Relaxed structures from a DFT study of the coincidence interface of Mo(110) with N-terminated wurtzite AlN(000-1)

They can include metastable forms and reference structures, such as a clean host or a free molecule. Learned potentials proposed many of the starting structures, and made any amorphous part.

A periodic cell (Al40Mo72N40), relaxed in r2SCAN with the first 32 atoms held:
152
Lattice="-2.7286 7.7175 0 -10.9142 0 0 -1.0442 -0.6612 23.7837" pbc="T T T"
Mo -9.62 1.749 1.265
Mo -4.163 1.749 1.265
Mo -6.896 1.675 1.378
Mo -1.439 1.675 1.378
Mo -10.482 4.344 1.395
Mo -7.761 4.263 1.373
Mo -5.025 4.344 1.395
Mo -2.304 4.263 1.373
Mo -8.742 6.795 1.353
Mo -3.285 6.795 1.353
Mo -11.483 6.862 1.397
Mo -6.025 6.862 1.397
N -8.124 -0.19 21.898
N -2.667 -0.19 21.898
N -8.164 2.907 21.92
N -2.707 2.907 21.92
N -10.884 4.419 21.871
N -5.427 4.419 21.871
N -13.583 5.993 21.906
N -8.126 5.993 21.906
N -10.876 1.337 21.95
N -5.418 1.337 21.95
Al -11.819 2.879 22.546
Al -6.362 2.879 22.546
Al -9.093 4.477 22.53
Al -3.636 4.477 22.53
Al -11.752 5.965 22.532
Al -6.295 5.965 22.532
Al -11.79 -0.212 22.589
Al -6.333 -0.212 22.589
Al -9.059 1.349 22.555
Al -3.602 1.349 22.555
Mo -10.527 0.437 3.545
Mo -7.81 0.43 3.526
Mo -5.07 0.437 3.545
Mo -2.353 0.43 3.526
Mo -11.419 2.989 3.535
Mo -8.709 2.987 3.544
Mo -5.962 2.989 3.535
Mo -3.251 2.987 3.544
Mo -12.35 5.565 3.556
Mo -9.607 5.581 3.566
Mo -6.893 5.565 3.556
Mo -4.15 5.581 3.566
Mo -9.612 1.708 5.767
Mo -6.888 1.713 5.779
Mo -4.155 1.708 5.767
Mo -1.431 1.713 5.779
Mo -10.523 4.281 5.78
Mo -7.796 4.283 5.771
Mo -5.066 4.281 5.78
Mo -2.339 4.283 5.771
Mo -11.438 6.86 5.777
Mo -8.71 6.862 5.771
Mo -5.981 6.86 5.777
Mo -3.252 6.862 5.771
Mo -10.527 0.428 8.014
Mo -7.797 0.426 8.006
Mo -5.07 0.428 8.014
Mo -2.34 0.426 8.006
Mo -11.437 2.999 7.983
Mo -8.705 3.001 8.014
Mo -5.98 2.999 7.983
Mo -3.248 3.001 8.014
Mo -12.341 5.566 7.999
Mo -9.619 5.569 8.006
Mo -6.884 5.566 7.999
Mo -4.162 5.569 8.006
Mo -9.645 1.716 10.219
Mo -4.187 1.716 10.219
Mo -10.518 4.296 10.226
Mo -7.792 4.28 10.214
Mo -5.06 4.296 10.226
Mo -2.335 4.28 10.214
Mo -8.685 6.844 10.231
Mo -3.228 6.844 10.231
Mo -6.918 1.706 10.253
Mo -1.46 1.706 10.253
Mo -11.41 6.873 10.254
Mo -5.953 6.873 10.254
Mo -10.59 0.398 12.405
Mo -5.132 0.398 12.405
Mo -7.747 0.461 12.39
Mo -2.29 0.461 12.39
Mo -11.539 3.002 12.435
Mo -8.843 2.972 12.428
Mo -6.082 3.002 12.435
Mo -3.386 2.972 12.428
Mo -9.549 5.497 12.42
Mo -4.092 5.497 12.42
Mo -12.2 5.6 12.408
Mo -6.743 5.6 12.408
N -9.03 1.346 14.287
N -3.572 1.346 14.287
N -6.368 -0.17 14.351
N -0.911 -0.17 14.351
N -9.082 4.414 14.403
N -3.625 4.414 14.403
N -11.833 5.957 14.535
N -6.375 5.957 14.535
N -11.772 2.902 14.555
N -6.315 2.902 14.555
Al -8.17 -0.212 15.03
Al -2.713 -0.212 15.03
Al -10.866 1.362 15.017
Al -5.409 1.362 15.017
Al -13.63 5.974 15.013
Al -8.173 5.974 15.013
Al -8.109 2.895 15.058
Al -2.652 2.895 15.058
Al -10.876 4.435 15.055
Al -5.419 4.435 15.055
N -8.142 -0.178 16.914
N -2.685 -0.178 16.914
N -10.851 1.336 16.909
N -5.394 1.336 16.909
N -8.152 2.89 16.934
N -2.694 2.89 16.934
N -13.624 5.986 16.911
N -8.167 5.986 16.911
N -10.863 4.44 16.954
N -5.406 4.44 16.954
Al -6.336 -0.19 17.523
Al -0.879 -0.19 17.523
Al -9.065 1.35 17.543
Al -3.608 1.35 17.543
Al -11.785 2.886 17.516
Al -6.328 2.886 17.516
Al -9.067 4.443 17.536
Al -3.61 4.443 17.536
Al -11.803 5.985 17.504
Al -6.346 5.985 17.504
N -11.798 -0.187 19.409
N -6.341 -0.187 19.409
N -9.078 1.353 19.429
N -3.621 1.353 19.429
N -11.805 2.878 19.413
N -6.348 2.878 19.413
N -9.066 4.444 19.419
N -3.609 4.444 19.419
N -11.802 5.989 19.397
N -6.345 5.989 19.397
Al -8.143 -0.192 20.014
Al -2.686 -0.192 20.014
Al -10.882 1.344 20.037
Al -5.425 1.344 20.037
Al -8.156 2.9 20.025
Al -2.699 2.9 20.025
Al -10.886 4.434 19.991
Al -5.429 4.434 19.991
Al -13.601 5.99 20.015
Al -8.144 5.99 20.015

A slab (Al40Mo72N40, net moment 6.3 μB), relaxed in r2SCAN with the first 32 atoms held:
152
Lattice="-2.7286 7.7175 0 -10.9142 0 0 0 0 34.9311" pbc="T T F"
N -8.164 2.907 14.133
N -2.707 2.907 14.133
N -10.884 4.419 14.084
N -5.427 4.419 14.084
N -8.126 5.993 14.118
N -2.669 5.993 14.118
N -10.852 7.527 14.111
N -5.395 7.527 14.111
N -10.876 1.337 14.163
N -5.418 1.337 14.163
Al -9.093 4.477 14.743
Al -3.636 4.477 14.743
Al -11.752 5.965 14.745
Al -6.295 5.965 14.745
Al -9.059 1.349 14.768
Al -3.602 1.349 14.768
Al -11.819 2.879 14.758
Al -6.362 2.879 14.758
Al -9.061 7.506 14.802
Al -3.604 7.506 14.802
Mo -10.665 1.088 17.261
Mo -5.207 1.088 17.261
Mo -9.786 6.134 17.349
Mo -4.329 6.134 17.349
Mo -7.941 1.014 17.374
Mo -2.483 1.014 17.374
Mo -8.805 3.602 17.369
Mo -3.348 3.602 17.369
Mo -11.526 3.683 17.392
Mo -6.069 3.683 17.392
Mo -12.527 6.201 17.393
Mo -7.07 6.201 17.393
N -11.808 2.896 6.806
N -6.351 2.896 6.806
N -9.079 7.528 6.802
N -3.622 7.528 6.802
N -9.083 1.353 6.921
N -3.626 1.353 6.921
N -9.078 4.442 6.928
N -3.621 4.442 6.928
N -11.805 5.981 6.929
N -6.347 5.981 6.929
Al -10.947 1.353 7.2
Al -5.49 1.353 7.2
Al -8.089 2.896 7.258
Al -2.632 2.896 7.258
Al -10.915 4.377 7.265
Al -5.457 4.377 7.265
Al -8.186 6.046 7.257
Al -2.729 6.046 7.257
Al -10.816 7.528 7.256
Al -5.359 7.528 7.256
N -10.86 1.353 9.19
N -5.403 1.353 9.19
N -8.158 2.894 9.203
N -2.701 2.894 9.203
N -10.865 4.452 9.209
N -5.407 4.452 9.209
N -8.134 5.968 9.199
N -2.677 5.968 9.199
N -10.885 7.531 9.201
N -5.428 7.531 9.201
Al -9.08 1.353 9.743
Al -3.623 1.353 9.743
Al -11.793 2.887 9.701
Al -6.336 2.887 9.701
Al -9.064 4.439 9.745
Al -3.607 4.439 9.745
Al -11.794 5.987 9.743
Al -6.337 5.987 9.743
Al -9.06 7.531 9.696
Al -3.603 7.531 9.696
N -11.809 2.884 11.647
N -6.352 2.884 11.647
N -9.069 7.527 11.635
N -3.612 7.527 11.635
N -9.077 1.354 11.67
N -3.62 1.354 11.67
N -9.072 4.445 11.66
N -3.615 4.445 11.66
N -11.799 5.987 11.656
N -6.342 5.987 11.656
Al -10.883 1.344 12.203
Al -5.426 1.344 12.203
Al -8.156 2.901 12.205
Al -2.699 2.901 12.205
Al -10.887 4.43 12.183
Al -5.43 4.43 12.183
Al -8.147 5.992 12.198
Al -2.69 5.992 12.198
Al -10.867 7.529 12.196
Al -5.41 7.529 12.196
Mo -9.751 2.328 19.533
Mo -7.005 2.326 19.527
Mo -4.294 2.328 19.533
Mo -1.548 2.326 19.527
Mo -7.939 4.907 19.546
Mo -2.482 4.907 19.546
Mo -11.583 7.489 19.516
Mo -8.841 7.492 19.533
Mo -6.126 7.489 19.516
Mo -3.384 7.492 19.533
Mo -10.652 4.918 19.553
Mo -5.195 4.918 19.553
Mo -10.659 1.05 21.762
Mo -5.202 1.05 21.762
Mo -7.931 1.052 21.762
Mo -2.474 1.052 21.762
Mo -11.569 3.623 21.767
Mo -8.838 3.618 21.764
Mo -6.112 3.623 21.767
Mo -3.38 3.618 21.764
Mo -12.481 6.197 21.767
Mo -9.754 6.201 21.763
Mo -7.024 6.197 21.767
Mo -4.297 6.201 21.763
Mo -9.749 2.339 23.996
Mo -7.021 2.336 23.994
Mo -4.292 2.339 23.996
Mo -1.564 2.336 23.994
Mo -10.66 4.907 23.998
Mo -7.932 4.913 23.996
Mo -5.203 4.907 23.998
Mo -2.475 4.913 23.996
Mo -11.57 7.483 23.995
Mo -8.843 7.483 23.994
Mo -6.113 7.483 23.995
Mo -3.385 7.483 23.994
Mo -10.661 1.051 26.238
Mo -7.931 1.051 26.238
Mo -5.203 1.051 26.238
Mo -2.474 1.051 26.238
Mo -11.57 3.625 26.237
Mo -8.84 3.622 26.237
Mo -6.112 3.625 26.237
Mo -3.383 3.622 26.237
Mo -12.48 6.196 26.236
Mo -9.75 6.197 26.237
Mo -7.023 6.196 26.236
Mo -4.293 6.197 26.237
Mo -9.751 2.339 28.361
Mo -7.022 2.338 28.361
Mo -4.294 2.339 28.361
Mo -1.565 2.338 28.361
Mo -10.66 4.91 28.359
Mo -7.932 4.91 28.36
Mo -5.203 4.91 28.359
Mo -2.475 4.91 28.36
Mo -11.57 7.483 28.36
Mo -8.841 7.482 28.361
Mo -6.112 7.483 28.36
Mo -3.384 7.482 28.361

A periodic cell (Al80Mo72N80), relaxed in r2SCAN with the first 32 atoms held:
232
Lattice="-2.7286 7.7175 0.0006 -10.9142 0 -0.0009 -1.0414 -0.6576 33.7284" pbc="T T T"
Mo -9.62 1.75 1.264
Mo -4.163 1.75 1.264
Mo -6.896 1.676 1.377
Mo -1.439 1.676 1.377
Mo -10.482 4.344 1.394
Mo -7.761 4.263 1.372
Mo -5.024 4.344 1.394
Mo -2.304 4.263 1.372
Mo -8.742 6.795 1.353
Mo -3.285 6.795 1.353
Mo -11.482 6.863 1.396
Mo -6.025 6.863 1.396
N -8.118 -0.184 31.843
N -2.661 -0.184 31.843
N -10.879 4.426 31.817
N -5.422 4.426 31.817
N -10.87 1.344 31.896
N -5.413 1.344 31.896
N -8.159 2.914 31.866
N -2.701 2.914 31.866
N -13.578 6 31.851
N -8.121 6 31.851
Al -11.784 -0.205 32.534
Al -6.327 -0.205 32.534
Al -9.053 1.356 32.501
Al -3.596 1.356 32.501
Al -11.814 2.886 32.491
Al -6.357 2.886 32.491
Al -9.088 4.484 32.475
Al -3.631 4.484 32.475
Al -11.747 5.972 32.477
Al -6.29 5.972 32.477
Mo -10.527 0.437 3.544
Mo -7.81 0.43 3.524
Mo -5.07 0.437 3.544
Mo -2.353 0.43 3.524
Mo -11.419 2.989 3.534
Mo -8.708 2.987 3.542
Mo -5.961 2.989 3.534
Mo -3.251 2.987 3.542
Mo -12.35 5.565 3.554
Mo -9.606 5.581 3.563
Mo -6.893 5.565 3.554
Mo -4.149 5.581 3.563
Mo -9.612 1.708 5.765
Mo -6.888 1.713 5.777
Mo -4.155 1.708 5.765
Mo -1.431 1.713 5.777
Mo -10.523 4.281 5.779
Mo -7.796 4.282 5.769
Mo -5.065 4.281 5.779
Mo -2.339 4.282 5.769
Mo -11.438 6.859 5.775
Mo -8.709 6.862 5.77
Mo -5.981 6.859 5.775
Mo -3.252 6.862 5.77
Mo -10.527 0.427 8.012
Mo -7.797 0.426 8.004
Mo -5.07 0.427 8.012
Mo -2.34 0.426 8.004
Mo -11.437 2.998 7.981
Mo -8.705 3 8.012
Mo -5.98 2.998 7.981
Mo -3.248 3 8.012
Mo -12.341 5.565 7.998
Mo -9.62 5.568 8.003
Mo -6.884 5.565 7.998
Mo -4.162 5.568 8.003
Mo -9.645 1.716 10.218
Mo -4.188 1.716 10.218
Mo -10.518 4.295 10.224
Mo -7.791 4.279 10.211
Mo -5.061 4.295 10.224
Mo -2.334 4.279 10.211
Mo -8.685 6.843 10.23
Mo -3.228 6.843 10.23
Mo -6.918 1.705 10.25
Mo -1.461 1.705 10.25
Mo -11.411 6.872 10.252
Mo -5.954 6.872 10.252
Mo -10.595 0.394 12.4
Mo -5.138 0.394 12.4
Mo -7.746 0.46 12.388
Mo -2.289 0.46 12.388
Mo -11.54 3.003 12.434
Mo -8.841 2.97 12.424
Mo -6.082 3.003 12.434
Mo -3.384 2.97 12.424
Mo -9.551 5.492 12.413
Mo -4.094 5.492 12.413
Mo -12.199 5.6 12.406
Mo -6.742 5.6 12.406
N -9.024 1.352 14.298
N -3.567 1.352 14.298
N -6.364 -0.163 14.362
N -0.906 -0.163 14.363
N -9.077 4.421 14.406
N -3.62 4.421 14.406
N -11.831 5.963 14.539
N -6.373 5.963 14.539
N -11.766 2.907 14.56
N -6.309 2.907 14.56
Al -8.165 -0.208 15.028
Al -2.708 -0.208 15.028
Al -10.861 1.367 15.015
Al -5.403 1.367 15.015
Al -10.871 4.442 15.048
Al -5.414 4.442 15.048
Al -8.17 5.981 15.01
Al -2.713 5.981 15.011
Al -8.104 2.901 15.053
Al -2.647 2.901 15.053
N -8.138 -0.176 16.916
N -2.681 -0.176 16.916
N -10.847 1.342 16.913
N -5.39 1.342 16.913
N -8.146 2.897 16.934
N -2.689 2.897 16.934
N -13.619 5.99 16.916
N -8.162 5.99 16.916
N -10.857 4.448 16.952
N -5.4 4.448 16.952
Al -6.334 -0.186 17.516
Al -0.877 -0.186 17.517
Al -9.058 1.355 17.531
Al -3.601 1.355 17.531
Al -11.779 2.897 17.503
Al -6.322 2.897 17.503
Al -9.064 4.447 17.53
Al -3.607 4.447 17.53
Al -11.799 5.988 17.5
Al -6.342 5.988 17.5
N -6.342 -0.185 19.41
N -0.885 -0.185 19.411
N -9.068 1.356 19.418
N -3.611 1.356 19.418
N -11.796 2.896 19.403
N -6.338 2.896 19.403
N -9.063 4.444 19.421
N -3.606 4.444 19.421
N -11.801 5.991 19.402
N -6.344 5.991 19.402
Al -8.147 -0.189 20.005
Al -2.69 -0.189 20.005
Al -10.876 1.357 20.007
Al -5.419 1.357 20.007
Al -8.142 2.9 20.007
Al -2.685 2.9 20.007
Al -10.876 4.445 19.995
Al -5.419 4.445 19.995
Al -13.602 5.99 20.006
Al -8.145 5.99 20.006
N -8.139 -0.188 21.899
N -2.682 -0.188 21.899
N -10.868 1.358 21.9
N -5.411 1.358 21.9
N -8.137 2.9 21.9
N -2.68 2.9 21.9
N -10.869 4.444 21.894
N -5.412 4.444 21.894
N -13.595 5.989 21.9
N -8.138 5.989 21.9
Al -6.333 -0.186 22.493
Al -0.876 -0.186 22.494
Al -9.061 1.357 22.492
Al -3.604 1.357 22.492
Al -11.789 2.902 22.493
Al -6.332 2.902 22.493
Al -9.063 4.444 22.489
Al -3.605 4.444 22.489
Al -11.789 5.987 22.493
Al -6.332 5.987 22.493
N -6.34 -0.186 24.386
N -0.883 -0.186 24.387
N -9.068 1.357 24.386
N -3.611 1.357 24.386
N -11.797 2.901 24.387
N -6.34 2.901 24.387
N -9.069 4.444 24.385
N -3.612 4.444 24.385
N -11.796 5.987 24.388
N -6.339 5.987 24.388
Al -8.146 -0.185 24.98
Al -2.688 -0.185 24.98
Al -10.873 1.358 24.979
Al -5.416 1.358 24.979
Al -8.146 2.901 24.98
Al -2.689 2.901 24.98
Al -10.874 4.443 24.982
Al -5.417 4.443 24.982
Al -13.603 5.988 24.978
Al -8.146 5.988 24.978
N -8.138 -0.183 26.875
N -2.681 -0.183 26.875
N -10.866 1.358 26.873
N -5.409 1.358 26.873
N -8.139 2.9 26.876
N -2.682 2.9 26.876
N -10.868 4.442 26.878
N -5.411 4.442 26.878
N -13.596 5.989 26.871
N -8.139 5.989 26.871
Al -11.787 -0.184 27.466
Al -6.33 -0.184 27.466
Al -9.063 1.359 27.473
Al -3.606 1.359 27.473
Al -11.792 2.896 27.471
Al -6.334 2.896 27.471
Al -9.059 4.446 27.466
Al -3.602 4.446 27.466
Al -11.79 5.99 27.464
Al -6.333 5.99 27.464
N -11.791 -0.183 29.359
N -6.334 -0.183 29.359
N -9.073 1.36 29.372
N -3.616 1.36 29.372
N -11.802 2.889 29.369
N -6.345 2.889 29.369
N -9.066 4.45 29.36
N -3.609 4.45 29.36
N -11.793 5.992 29.355
N -6.336 5.992 29.355
Al -10.879 4.44 29.938
Al -5.422 4.44 29.938
Al -8.137 -0.184 29.953
Al -2.68 -0.184 29.953
Al -10.875 1.35 29.975
Al -5.418 1.35 29.975
Al -8.154 2.907 29.963
Al -2.697 2.907 29.963
Al -13.597 5.995 29.955
Al -8.14 5.995 29.955

A slab (Al80Mo72N80, net moment 6.7 μB), relaxed in r2SCAN with the first 32 atoms held:
232
Lattice="-2.7286 7.7175 0 -10.9142 0 0 0 0 44.8031" pbc="T T F"
N -10.876 1.337 24.035
N -5.418 1.337 24.035
N -8.164 2.907 24.005
N -2.707 2.907 24.005
N -10.884 4.419 23.956
N -5.427 4.419 23.956
N -8.126 5.993 23.99
N -2.669 5.993 23.99
N -10.852 7.527 23.983
N -5.395 7.527 23.983
Al -9.059 1.349 24.64
Al -3.602 1.349 24.64
Al -11.819 2.879 24.63
Al -6.362 2.879 24.63
Al -9.093 4.477 24.615
Al -3.636 4.477 24.615
Al -11.752 5.965 24.617
Al -6.295 5.965 24.617
Al -9.061 7.506 24.674
Al -3.604 7.506 24.674
Mo -10.665 1.088 27.133
Mo -5.207 1.088 27.133
Mo -7.941 1.014 27.246
Mo -2.483 1.014 27.246
Mo -8.805 3.602 27.241
Mo -3.348 3.602 27.241
Mo -9.786 6.134 27.221
Mo -4.329 6.134 27.221
Mo -11.526 3.683 27.264
Mo -6.069 3.683 27.264
Mo -12.527 6.201 27.265
Mo -7.07 6.201 27.265
N -11.806 2.894 6.756
N -6.349 2.894 6.756
N -9.077 7.527 6.756
N -3.62 7.527 6.756
N -9.081 1.352 6.871
N -3.624 1.352 6.871
N -9.075 4.441 6.874
N -3.618 4.441 6.874
N -11.804 5.98 6.874
N -6.347 5.98 6.874
Al -10.941 1.352 7.168
Al -5.483 1.352 7.168
Al -8.091 2.895 7.215
Al -2.634 2.895 7.215
Al -10.911 4.38 7.22
Al -5.454 4.38 7.22
Al -8.182 6.042 7.22
Al -2.725 6.042 7.22
Al -10.82 7.526 7.215
Al -5.362 7.526 7.215
N -10.863 1.352 9.142
N -5.406 1.352 9.142
N -8.156 2.894 9.151
N -2.698 2.894 9.151
N -10.864 4.452 9.153
N -5.407 4.452 9.153
N -8.135 5.969 9.153
N -2.678 5.969 9.153
N -10.884 7.527 9.151
N -5.427 7.527 9.151
Al -9.077 1.352 9.705
Al -3.62 1.352 9.705
Al -11.791 2.892 9.673
Al -6.334 2.892 9.673
Al -9.065 4.437 9.712
Al -3.608 4.437 9.712
Al -11.794 5.984 9.712
Al -6.336 5.984 9.712
Al -9.062 7.529 9.673
Al -3.605 7.529 9.673
N -9.072 1.352 11.616
N -3.615 1.352 11.616
N -11.802 2.897 11.598
N -6.345 2.897 11.598
N -9.073 4.439 11.618
N -3.616 4.439 11.618
N -11.802 5.983 11.618
N -6.345 5.983 11.618
N -9.074 7.524 11.598
N -3.617 7.524 11.598
Al -10.881 1.352 12.166
Al -5.424 1.352 12.166
Al -8.147 2.895 12.174
Al -2.69 2.895 12.174
Al -10.881 4.436 12.176
Al -5.424 4.436 12.176
Al -8.152 5.985 12.176
Al -2.695 5.985 12.176
Al -10.876 7.527 12.174
Al -5.419 7.527 12.174
N -10.874 1.352 14.081
N -5.417 1.352 14.081
N -8.142 2.896 14.086
N -2.685 2.896 14.086
N -10.873 4.437 14.087
N -5.416 4.437 14.087
N -8.144 5.984 14.087
N -2.687 5.984 14.087
N -10.871 7.526 14.086
N -5.414 7.526 14.086
Al -9.067 1.352 14.647
Al -3.61 1.352 14.647
Al -11.795 2.894 14.652
Al -6.338 2.894 14.652
Al -9.067 4.439 14.65
Al -3.61 4.439 14.65
Al -11.795 5.982 14.65
Al -6.337 5.982 14.65
Al -9.066 7.527 14.652
Al -3.609 7.527 14.652
N -9.074 1.352 16.559
N -3.616 1.352 16.559
N -11.802 2.895 16.563
N -6.345 2.895 16.563
N -9.074 4.438 16.563
N -3.617 4.438 16.563
N -11.801 5.982 16.563
N -6.344 5.982 16.563
N -9.073 7.527 16.562
N -3.616 7.527 16.562
Al -10.878 1.352 17.127
Al -5.421 1.352 17.127
Al -8.151 2.894 17.127
Al -2.694 2.894 17.127
Al -10.879 4.438 17.129
Al -5.422 4.438 17.129
Al -8.15 5.983 17.125
Al -2.693 5.983 17.125
Al -10.879 7.527 17.127
Al -5.422 7.527 17.127
N -10.871 1.352 19.037
N -5.414 1.352 19.037
N -8.145 2.894 19.04
N -2.688 2.894 19.04
N -10.874 4.436 19.042
N -5.417 4.436 19.042
N -8.144 5.983 19.035
N -2.687 5.983 19.035
N -10.872 7.529 19.039
N -5.415 7.529 19.039
Al -9.068 1.353 19.609
Al -3.611 1.353 19.609
Al -11.797 2.89 19.606
Al -6.34 2.89 19.606
Al -9.065 4.44 19.603
Al -3.608 4.44 19.603
Al -11.795 5.984 19.6
Al -6.338 5.984 19.6
Al -9.064 7.527 19.602
Al -3.607 7.527 19.602
N -9.078 1.354 21.525
N -3.621 1.354 21.525
N -11.808 2.882 21.522
N -6.351 2.882 21.522
N -9.072 4.444 21.513
N -3.615 4.444 21.513
N -11.799 5.986 21.508
N -6.342 5.986 21.508
N -9.068 7.528 21.511
N -3.611 7.528 21.511
Al -10.881 1.344 22.097
Al -5.423 1.344 22.097
Al -8.159 2.901 22.088
Al -2.702 2.901 22.088
Al -10.885 4.433 22.064
Al -5.427 4.433 22.064
Al -8.145 5.989 22.08
Al -2.687 5.989 22.08
Al -10.87 7.527 22.079
Al -5.413 7.527 22.079
Mo -9.752 2.328 29.406
Mo -7.006 2.326 29.401
Mo -4.294 2.328 29.406
Mo -1.549 2.326 29.401
Mo -10.652 4.917 29.428
Mo -7.939 4.906 29.42
Mo -5.195 4.917 29.428
Mo -2.482 4.906 29.42
Mo -11.583 7.488 29.39
Mo -8.841 7.492 29.407
Mo -6.126 7.488 29.39
Mo -3.384 7.492 29.407
Mo -10.659 1.049 31.636
Mo -5.202 1.049 31.636
Mo -7.931 1.051 31.635
Mo -2.474 1.051 31.635
Mo -11.57 3.623 31.64
Mo -8.838 3.618 31.638
Mo -6.112 3.623 31.64
Mo -3.38 3.618 31.638
Mo -12.481 6.197 31.641
Mo -9.754 6.2 31.637
Mo -7.024 6.197 31.641
Mo -4.297 6.2 31.637
Mo -9.749 2.338 33.869
Mo -7.022 2.335 33.867
Mo -4.292 2.338 33.869
Mo -1.565 2.335 33.867
Mo -10.66 4.907 33.871
Mo -7.932 4.912 33.869
Mo -5.203 4.907 33.871
Mo -2.475 4.912 33.869
Mo -11.57 7.483 33.868
Mo -8.843 7.483 33.868
Mo -6.113 7.483 33.868
Mo -3.386 7.483 33.868
Mo -10.661 1.051 36.111
Mo -7.932 1.051 36.111
Mo -5.204 1.051 36.111
Mo -2.475 1.051 36.111
Mo -11.57 3.624 36.11
Mo -8.841 3.622 36.11
Mo -6.113 3.624 36.11
Mo -3.384 3.622 36.11
Mo -12.48 6.196 36.109
Mo -9.751 6.197 36.11
Mo -7.023 6.196 36.109
Mo -4.293 6.197 36.11
Mo -9.751 2.338 38.235
Mo -7.022 2.337 38.234
Mo -4.294 2.338 38.235
Mo -1.565 2.337 38.234
Mo -10.66 4.909 38.233
Mo -7.932 4.91 38.234
Mo -5.203 4.909 38.233
Mo -2.475 4.91 38.234
Mo -11.57 7.482 38.234
Mo -8.841 7.481 38.235
Mo -6.113 7.482 38.234
Mo -3.384 7.481 38.235
